Relaxed surfaces of InAl3As4 (P-43m)

Miller indices refer to the conventional cell with roughly a = 5.8 Å. A slab's termination, or an adsorbate's site, needn't be the most stable one. Unless it was free, the lattice is the bulk crystal's, which may come from another functional.

A (110) slab (9 Al, 12 As and 3 In atoms), relaxed in r2SCAN with the first 8 atoms held:
24
Lattice="5.7798 0 0 0 8.1738 0 0 0 24.6435" pbc="T T F"
Al 2.89 2.043 11.343
As 1.506 4.087 11.257
Al 2.89 6.13 11.343
As 1.506 0 11.429
Al 0 0 13.387
As 4.274 1.957 13.387
In 0 4.087 13.387
As 4.274 6.217 13.387
As 1.488 0 6.927
As 1.269 4.087 7.107
Al 2.495 2.069 7.723
Al 2.495 6.105 7.723
In 0.075 0 9.184
Al 0.033 4.087 9.238
As 4.316 2.125 9.325
As 4.316 6.049 9.325
As 1.544 0 15.331
Al 2.932 2.043 15.49
As 1.536 4.087 15.53
Al 2.932 6.131 15.49
Al 5.356 4.087 16.958
In 5.405 0 17.063
As 4.108 2.147 17.651
As 4.108 6.027 17.651

A (110) slab (18 Al, 24 As and 6 In atoms), relaxed in r2SCAN:
48
Lattice="8.1738 0 0 0 11.5596 0 0 0 26.6008" pbc="T T F"
As 6.743 4.763 7.317
As 1.066 10.543 7.317
Al 7.353 2.779 8.459
Al 0.456 8.559 8.459
In 4.669 5.622 8.926
In 3.14 11.402 8.926
As 1.503 1.995 9.102
As 6.306 7.775 9.102
As 5.833 1.056 9.239
As 1.976 6.836 9.239
Al 7.888 5.778 9.283
Al 8.095 11.558 9.283
Al 5.849 2.613 11.231
Al 1.836 3.071 11.231
As 7.817 4.188 11.199
As 4.015 4.291 11.214
Al 1.96 8.393 11.231
Al 5.972 8.851 11.231
As 8.166 9.968 11.199
As 3.794 10.071 11.214
In 0.047 0.023 13.269
As 5.903 1.27 13.269
As 2.061 1.674 13.269
Al 3.978 5.724 13.269
In 7.762 5.803 13.269
As 1.906 7.05 13.269
As 5.748 7.454 13.269
Al 3.831 11.504 13.269
Al 5.849 2.613 15.306
Al 1.836 3.071 15.306
As 7.817 4.188 15.338
As 4.015 4.291 15.323
Al 1.96 8.393 15.306
Al 5.972 8.851 15.306
As 8.166 9.968 15.338
As 3.794 10.071 15.323
As 5.833 1.056 17.298
Al 7.888 5.778 17.254
As 1.976 6.836 17.298
Al 8.095 11.558 17.254
As 1.503 1.995 17.435
As 6.306 7.775 17.435
In 4.669 5.622 17.611
In 3.14 11.402 17.611
Al 7.353 2.779 18.078
Al 0.456 8.559 18.078
As 6.743 4.763 19.22
As 1.066 10.543 19.22

A (100) slab (9 Al, 12 As and 3 In atoms), relaxed in r2SCAN with the first 14 atoms held:
24
Lattice="5.7798 0 0 0 5.7798 0 0 0 31.6793" pbc="T T F"
As 4.274 1.506 11.444
As 1.506 4.274 11.444
In 0 0 12.95
Al 2.89 2.89 12.95
As 1.506 1.506 14.456
As 4.274 4.274 14.456
Al 2.89 0 15.84
Al 0 2.89 15.84
As 4.274 1.506 17.224
As 1.506 4.274 17.224
In 0 0 18.73
Al 2.89 2.89 18.73
As 1.506 1.506 20.235
As 4.274 4.274 20.235
In 0 0 8.187
As 1.714 1.714 8.584
As 4.066 4.066 8.584
Al 2.89 0 10.041
Al 0 2.89 10.041
Al 2.89 0 21.655
Al 0 2.89 21.655
Al 2.89 2.89 22.819
As 4.507 1.273 23.113
As 1.273 4.507 23.113

A (210) slab (12 Al, 16 As and 4 In atoms), relaxed in r2SCAN with the first 13 atoms held:
32
Lattice="5.7798 0 0 0 12.924 0 0 0 25.2981" pbc="T T F"
As 1.506 7.081 10.483
In 0 2.585 11.047
Al 2.89 9.047 11.047
As 1.506 11.013 11.612
As 4.274 4.605 11.721
Al 2.89 0 12.34
Al 0 6.462 12.34
As 4.274 8.319 12.959
As 1.506 1.911 13.068
Al 2.89 3.877 13.632
In 0 10.339 13.632
As 1.506 5.843 14.196
As 4.274 12.36 14.305
As 1.204 12.375 7.762
As 1.308 3.49 8.784
Al 2.252 1.324 8.867
In 5.003 6.737 8.96
As 4.347 9.593 9.091
Al 2.806 11.392 9.205
Al 5.724 11.547 9.717
Al 2.762 5.089 9.903
As 4.144 0.543 10.26
Al 5.744 1.287 15.034
Al 2.959 7.698 14.991
As 4.104 3.072 15.622
As 1.681 9.666 15.558
In 5.35 5.312 15.909
Al 2.858 11.759 16.278
Al 5.447 9.391 16.878
As 0.922 0.22 17.075
As 4.179 7.307 17.088
As 4.872 11.545 17.807

A (331) slab (24 Al, 32 As and 8 In atoms), relaxed in r2SCAN with the first 24 atoms held:
64
Lattice="8.1738 0 0 4.0869 17.8145 0 0 0 25.2933" pbc="T T F"
As 2.13 2.285 11.148
As 6.044 2.285 11.148
As 8.174 11.33 11.092
As 4.087 11.291 11.26
Al 4.087 3.75 11.493
In 8.174 3.75 11.493
Al 6.13 12.658 11.493
Al 10.217 12.658 11.493
As 8.174 16.956 12.418
As 2.13 7.91 12.474
As 6.044 7.91 12.474
As 4.087 16.916 12.586
Al 2.043 0.469 12.819
Al 6.13 0.469 12.819
Al 4.087 9.376 12.819
In 8.174 9.376 12.819
As 4.087 4.767 13.744
As 6.044 13.536 13.8
As 10.304 13.536 13.8
As 8.174 4.728 13.912
Al 2.043 6.094 14.145
Al 6.13 6.094 14.145
Al 4.087 15.002 14.145
In 8.174 15.002 14.145
As 1.942 3.023 6.99
As 6.232 3.024 6.99
In 4.087 4.12 7.863
Al 8.174 4.076 7.921
As 4.089 17.716 8.246
As 6.236 8.713 8.262
As 10.11 8.713 8.262
Al 1.904 1.322 8.801
Al 6.273 1.322 8.8
As 4.089 0.102 9.033
In 4.087 9.828 9.126
Al 8.173 9.754 9.233
As 8.174 5.715 9.742
As 6.215 14.294 9.713
As 10.135 14.292 9.712
As 4.087 5.692 9.95
Al 2.036 7.066 10.093
Al 6.138 7.065 10.093
In 4.088 15.893 10.09
Al 8.176 15.719 10.21
Al 6.035 11.491 14.99
Al 10.313 11.491 14.99
As 1.966 1.383 15.123
As 6.208 1.383 15.123
As 4.087 10.107 15.237
As 8.174 10.357 15.432
Al 8.174 2.81 15.534
In 4.087 2.85 15.599
Al 8.174 8.011 16.234
Al 6.098 17.026 16.21
Al 10.251 17.026 16.211
As 2.149 7.042 16.455
As 6.026 7.041 16.456
As 4.087 15.68 16.534
As 8.175 15.845 16.691
Al 1.996 4.854 17.511
Al 6.178 4.854 17.51
In 4.088 8.699 17.812
As 8.174 3.521 17.898
As 4.087 3.748 18.111

A (331) slab (24 Al, 32 As and 8 In atoms), relaxed in r2SCAN with the first 24 atoms held:
64
Lattice="8.1738 0 0 4.0869 17.8145 0 0 0 25.2933" pbc="T T F"
As 2.13 2.285 11.148
As 6.044 2.285 11.148
As 8.174 11.33 11.092
As 4.087 11.291 11.26
Al 4.087 3.75 11.493
In 8.174 3.75 11.493
Al 6.13 12.658 11.493
Al 10.217 12.658 11.493
As 8.174 16.956 12.418
As 2.13 7.91 12.474
As 6.044 7.91 12.474
As 4.087 16.916 12.586
Al 2.043 0.469 12.819
Al 6.13 0.469 12.819
Al 4.087 9.376 12.819
In 8.174 9.376 12.819
As 4.087 4.767 13.744
As 6.044 13.536 13.8
As 10.304 13.536 13.8
As 8.174 4.728 13.912
Al 2.043 6.094 14.145
Al 6.13 6.094 14.145
Al 4.087 15.002 14.145
In 8.174 15.002 14.145
As 1.939 3.022 6.978
As 6.235 3.022 6.978
In 4.087 4.129 7.844
Al 8.174 4.067 7.929
As 6.242 8.716 8.259
As 10.105 8.716 8.259
As 4.087 17.777 8.48
Al 1.965 1.341 8.8
Al 6.209 1.341 8.8
As 4.087 0.053 8.983
In 4.087 9.828 9.123
Al 8.174 9.761 9.235
As 8.174 5.712 9.742
As 6.228 14.288 9.72
As 10.121 14.288 9.72
As 4.087 5.69 9.941
Al 2.037 7.067 10.089
Al 6.136 7.067 10.089
In 4.088 15.751 10.13
Al 8.174 15.688 10.207
Al 6.033 11.492 14.993
Al 10.315 11.492 14.993
As 1.961 1.385 15.122
As 6.213 1.385 15.122
As 4.087 10.105 15.243
As 8.174 10.356 15.431
Al 8.174 2.816 15.543
In 4.087 2.846 15.589
Al 8.174 8.011 16.239
Al 6.1 17.029 16.213
Al 10.248 17.029 16.213
As 2.155 7.043 16.455
As 6.019 7.043 16.455
As 4.087 15.686 16.536
As 8.174 15.843 16.692
Al 2 4.855 17.51
Al 6.174 4.855 17.51
In 4.087 8.708 17.824
As 8.174 3.528 17.91
As 4.087 3.733 18.103

A (310) slab (36 Al, 48 As and 12 In atoms), relaxed in r2SCAN:
96
Lattice="11.5596 0 0 0 18.2773 0 0 0 25.3835" pbc="T T F"
As 4.922 17.527 7.217
As 4.86 8.517 7.384
As 1.567 15.696 7.799
As 6.893 16.089 7.779
As 6.674 6.859 7.927
Al 2.312 4.494 8.022
As 1.295 6.624 7.956
Al 2.326 13.458 8.053
In 5.431 1.446 8.425
In 0.49 2.572 8.439
Al 5.457 10.468 8.634
Al 0.51 11.745 8.698
As 9.842 3.834 8.823
As 9.899 12.737 8.803
Al 3.015 8.019 9.018
As 4.44 12.656 8.999
Al 3.133 17.131 9.006
As 4.383 3.744 9.06
Al 8.153 8.037 9.401
Al 8.19 17.283 9.431
Al 11.46 5.507 9.719
In 11.504 14.684 9.66
As 1.654 0.741 9.927
Al 5.805 5.622 9.916
As 1.698 9.997 9.915
In 5.953 14.69 9.858
As 7.397 10.219 10.009
As 7.288 1.074 10.197
As 10.023 7.267 10.748
Al 8.82 2.915 10.816
As 10.05 16.547 10.824
Al 2.942 2.685 10.866
Al 3.009 11.858 10.933
Al 8.841 12.025 10.871
As 4.258 7.192 10.971
As 4.377 16.454 11.012
As 1.488 4.606 11.555
As 7.292 4.69 11.663
As 1.508 13.694 11.699
Al 0.086 18.264 11.697
In 0.061 9.109 11.761
In 5.805 9.113 11.882
As 7.331 13.714 11.87
Al 5.824 18.262 11.908
As 10.132 1.741 12.558
As 4.332 1.77 12.678
Al 2.858 6.313 12.729
Al 8.637 6.481 12.655
As 10.112 11.024 12.705
Al 2.912 15.478 12.689
Al 8.692 15.593 12.694
As 4.353 11.053 12.826
In 0.025 3.681 13.502
Al 0.044 12.809 13.475
As 1.551 17.358 13.514
In 5.841 3.685 13.622
As 1.512 8.104 13.721
Al 5.866 12.807 13.686
As 7.287 17.377 13.685
As 7.268 8.188 13.829
As 10.037 5.602 14.412
As 10.156 14.617 14.372
Al 3.062 0.769 14.512
Al 8.789 0.936 14.45
Al 8.722 10.109 14.517
As 4.243 5.527 14.636
Al 3.04 9.879 14.568
As 4.27 14.524 14.559
As 1.508 11.72 15.186
As 1.617 2.575 15.374
As 7.478 2.797 15.469
Al 0.025 7.172 15.468
As 7.434 12.053 15.457
In 0.174 16.381 15.526
Al 5.68 7.288 15.664
In 5.725 16.387 15.724
Al 2.374 4.757 15.982
Al 2.41 13.788 15.953
As 10.162 9.05 16.323
As 10.22 0.138 16.384
Al 8.795 4.775 16.365
Al 8.913 13.941 16.377
As 4.12 0.057 16.581
As 4.062 8.96 16.561
Al 6.289 1.049 16.686
Al 11.237 2.326 16.749
In 6.27 10.222 16.945
In 11.21 11.348 16.958
Al 8.106 17.613 17.33
As 7.075 6.171 17.428
Al 8.092 8.3 17.362
As 0.894 5.935 17.457
As 1.113 14.983 17.605
As 7.347 15.375 17.585
As 10.64 4.277 18
As 10.702 13.544 18.166
